Relaxed surfaces of ZnMg4O5 (Cmc21)

Miller indices refer to the conventional cell with roughly a = 3.3 Å, b = 28.4 Å, c = 5.1 Å. A slab's termination, or an adsorbate's site, needn't be the most stable one. Unless it was free, the lattice is the bulk crystal's, which may come from another functional.

A (150) slab with H added as an adsorbate (1 H, 24 Mg, 30 O and 6 Zn atoms, net moment 1 μB), relaxed in r2SCAN with the first 30 atoms held:
61
Lattice="5.0915 0 0 0 16.3506 0 0 0 20.9497" pbc="T T F"
O 0.597 13.074 5.945
O 0.601 0.012 5.969
O 0.587 3.266 6.015
O 0.593 6.53 5.993
O 0.589 9.813 5.995
Mg 2.471 0.004 6.132
Mg 2.462 6.521 6.103
Mg 2.459 9.808 6.129
Mg 2.469 13.095 6.12
Zn 2.402 3.265 6.318
Mg 0.023 1.626 6.822
Mg 0.018 4.906 6.82
Mg 0.016 8.168 6.797
Mg 0.01 11.456 6.79
Zn 0.046 14.715 6.763
O 3.156 1.618 6.898
O 3.141 4.92 6.919
O 3.122 8.162 6.856
O 3.123 11.453 6.861
O 3.131 14.719 6.869
O 0.573 8.165 8.739
O 0.585 11.436 8.721
O 0.61 14.724 8.748
O 0.579 1.631 8.755
O 0.575 4.901 8.77
Mg 2.549 4.906 8.83
Mg 2.552 8.165 8.786
Mg 2.562 11.451 8.79
Mg 2.582 14.714 8.79
Zn 2.554 1.625 8.852
Mg 0.01 9.822 9.645
Zn 0.025 13.069 9.629
Mg 0.018 3.258 9.663
O 3.132 3.272 9.729
Mg 0.011 6.548 9.677
O 3.119 6.548 9.719
O 3.122 9.818 9.684
O 3.128 13.069 9.693
Mg 0.04 16.339 9.671
O 3.156 16.332 9.709
O 0.594 9.821 11.537
O 0.584 3.25 11.595
O 0.584 6.563 11.614
Mg 2.559 9.751 11.574
O 0.603 13.035 11.554
Mg 2.563 13.127 11.568
O 0.59 16.31 11.6
Mg 2.565 3.248 11.662
Mg 2.573 6.544 11.667
Zn 2.601 16.331 11.699
Mg 5.027 1.599 12.334
Mg 5.018 4.903 12.326
Mg 5.034 8.219 12.386
Mg 5.041 14.658 12.353
O 3.152 1.625 12.503
O 3.146 4.894 12.455
O 3.154 8.191 12.468
O 3.165 11.44 12.465
O 3.16 14.674 12.49
Zn 0.155 11.427 12.633
H 2.831 11.442 13.373

A (150) slab with H added as an adsorbate (1 H, 24 Mg, 30 O and 6 Zn atoms, net moment 0.5 μB), relaxed in r2SCAN with the first 30 atoms held:
61
Lattice="5.0915 0 0 0 16.3506 0 0 0 20.9497" pbc="T T F"
O 0.597 13.074 5.945
O 0.601 0.012 5.969
O 0.587 3.266 6.015
O 0.593 6.53 5.993
O 0.589 9.813 5.995
Mg 2.471 0.004 6.132
Mg 2.462 6.521 6.103
Mg 2.459 9.808 6.129
Mg 2.469 13.095 6.12
Zn 2.402 3.265 6.318
Mg 0.023 1.626 6.822
Mg 0.018 4.906 6.82
Mg 0.016 8.168 6.797
Mg 0.01 11.456 6.79
Zn 0.046 14.715 6.763
O 3.156 1.618 6.898
O 3.141 4.92 6.919
O 3.122 8.162 6.856
O 3.123 11.453 6.861
O 3.131 14.719 6.869
O 0.573 8.165 8.739
O 0.585 11.436 8.721
O 0.61 14.724 8.748
O 0.579 1.631 8.755
O 0.575 4.901 8.77
Mg 2.549 4.906 8.83
Mg 2.552 8.165 8.786
Mg 2.562 11.451 8.79
Mg 2.582 14.714 8.79
Zn 2.554 1.625 8.852
Mg 0.007 9.803 9.623
Zn 0.014 13.081 9.62
Mg 0.033 3.263 9.678
O 3.136 3.271 9.741
Mg 0.012 6.544 9.683
O 3.119 6.538 9.722
O 3.125 9.808 9.677
O 3.124 13.086 9.711
Mg 0.051 16.338 9.673
O 3.157 16.339 9.734
H 3.511 1.557 11.13
O 0.613 9.782 11.529
O 0.586 3.248 11.618
Mg 2.528 3.389 11.636
O 0.591 6.533 11.617
Mg 2.581 9.793 11.628
Mg 2.58 13.042 11.649
O 0.619 13.106 11.578
Zn 2.499 16.101 11.646
O 0.566 16.338 11.611
Mg 2.579 6.559 11.67
O 3.279 1.601 12.079
Zn 4.979 11.436 12.153
Mg 5.037 4.9 12.415
Mg 5.033 8.188 12.371
O 3.159 11.417 12.446
Mg 5.036 14.694 12.434
O 3.159 4.926 12.503
O 3.163 8.184 12.469
Mg 0.123 1.614 12.598
O 3.159 14.631 12.571

A (150) slab (24 Mg, 30 O and 6 Zn atoms), relaxed in r2SCAN with the first 30 atoms held:
60
Lattice="5.0915 0 0 0 16.3506 0 0 0 20.9497" pbc="T T F"
O 0.597 13.074 5.945
O 0.601 0.012 5.969
O 0.587 3.266 6.015
O 0.593 6.53 5.993
O 0.589 9.813 5.995
Mg 2.471 0.004 6.132
Mg 2.462 6.521 6.103
Mg 2.459 9.808 6.129
Mg 2.469 13.095 6.12
Zn 2.402 3.265 6.318
Mg 0.023 1.626 6.822
Mg 0.018 4.906 6.82
Mg 0.016 8.168 6.797
Mg 0.01 11.456 6.79
Zn 0.046 14.715 6.763
O 3.156 1.618 6.898
O 3.141 4.92 6.919
O 3.122 8.162 6.856
O 3.123 11.453 6.861
O 3.131 14.719 6.869
O 0.573 8.165 8.739
O 0.585 11.436 8.721
O 0.61 14.724 8.748
O 0.579 1.631 8.755
O 0.575 4.901 8.77
Mg 2.549 4.906 8.83
Mg 2.552 8.165 8.786
Mg 2.562 11.451 8.79
Mg 2.582 14.714 8.79
Zn 2.554 1.625 8.852
Mg 0.004 9.803 9.62
Zn 0.009 13.083 9.6
Mg 0.016 3.258 9.66
O 3.131 3.273 9.728
Mg 0.007 6.544 9.665
O 3.119 6.544 9.711
O 3.121 9.808 9.679
O 3.126 13.079 9.694
Mg 0.036 16.345 9.66
O 3.156 16.336 9.701
O 0.596 9.79 11.53
O 0.579 3.257 11.589
O 0.578 6.548 11.594
Mg 2.564 9.804 11.627
O 0.611 13.091 11.552
Mg 2.57 13.084 11.626
O 0.586 16.34 11.581
Mg 2.557 3.254 11.659
Mg 2.563 6.542 11.653
Zn 2.594 16.344 11.687
Zn 4.948 11.444 12.13
Mg 5.016 1.615 12.33
Mg 5.007 4.902 12.321
Mg 5.009 8.19 12.346
Mg 5.018 14.705 12.318
O 3.132 11.443 12.432
O 3.144 1.635 12.505
O 3.136 4.897 12.454
O 3.139 8.18 12.456
O 3.147 14.697 12.481
